Relaxed surfaces of IrSGe (P21/c)

Miller indices refer to the conventional cell with roughly a = 5.9 Å, b = 5.9 Å, c = 6.0 Å, beta = 113.0°. A slab's termination, or an adsorbate's site, needn't be the most stable one. Unless it was free, the lattice is the bulk crystal's, which may come from another functional.

A (001) slab (8 Ge, 8 Ir and 8 S atoms), relaxed in r2SCAN+rVV10:
24
Lattice="5.9388 0 0 0 5.9374 0 0 0 24.1339" pbc="T T F"
S 1.542 2.235 7.423
Ge 4.71 0.812 7.571
Ir 3.719 2.95 7.742
S 3.075 5.136 8.051
Ir 0.909 0.078 8.221
Ge 0.035 3.721 8.471
Ge 3.705 2.216 10.036
S 0.551 0.725 10.328
Ir 2.755 5.917 10.408
Ir 5.895 2.941 10.937
S 2.144 3.726 11.011
Ge 4.92 5.162 11.371
Ge 2.675 0.775 12.763
S 5.451 2.212 13.123
Ir 1.7 2.996 13.197
Ir 4.84 0.021 13.726
S 1.105 5.213 13.806
Ge 3.89 3.721 14.098
Ge 1.621 2.217 15.663
Ir 0.747 5.86 15.913
S 4.52 0.802 16.083
Ir 3.876 2.987 16.392
Ge 2.885 5.126 16.563
S 0.114 3.702 16.711

A (102) slab (20 Ge, 20 Ir and 20 S atoms), relaxed in r2SCAN+rVV10:
60
Lattice="5.9374 0 0 0 15.094 0 0 0 24.8848" pbc="T T F"
Ir 5.9 4.322 7.399
Ir 3.006 11.869 7.399
Ge 2.183 3.455 7.504
S 3.774 5.148 7.539
Ge 0.785 11.002 7.504
S 5.132 12.695 7.539
S 0.758 0.887 8.613
S 2.211 8.434 8.613
Ge 5.14 2.68 8.939
Ge 3.766 10.227 8.939
Ir 2.875 1.757 8.991
Ir 0.094 9.304 8.991
Ir 2.966 6.443 9.316
Ir 0.003 13.99 9.316
Ge 0.729 5.413 9.37
Ge 2.239 12.96 9.37
S 5.176 7.249 9.598
S 3.73 14.796 9.598
S 2.236 2.969 10.761
S 0.733 10.516 10.761
Ir 0.012 3.738 11.079
Ge 3.74 4.826 11.111
Ir 2.956 11.285 11.079
Ge 5.167 12.373 11.111
Ir 3.017 0.922 11.647
Ge 2.167 7.416 11.574
Ir 5.889 8.469 11.647
Ge 0.801 14.963 11.574
S 5.217 1.689 11.952
S 3.689 9.236 11.952
S 0.721 4.982 12.933
S 2.248 12.529 12.933
Ir 2.921 5.748 13.238
Ir 0.048 13.295 13.238
Ge 5.136 6.802 13.31
Ge 3.77 14.349 13.31
Ge 2.198 1.845 13.774
Ir 5.925 2.932 13.806
Ge 0.771 9.392 13.774
Ir 2.981 10.479 13.806
S 3.702 3.701 14.123
S 5.205 11.248 14.123
S 2.207 6.968 15.287
S 0.761 14.515 15.287
Ge 5.208 1.257 15.515
Ge 3.698 8.804 15.515
Ir 2.972 0.227 15.569
Ir 5.934 7.774 15.569
Ge 0.797 3.99 15.946
Ir 3.063 4.913 15.894
Ge 2.172 11.537 15.946
Ir 5.844 12.46 15.894
S 5.18 5.784 16.271
S 3.727 13.331 16.271
S 2.163 1.523 17.346
S 0.806 9.07 17.346
Ge 3.754 3.216 17.381
Ge 5.152 10.763 17.381
Ir 0.037 2.349 17.486
Ir 2.931 9.896 17.486
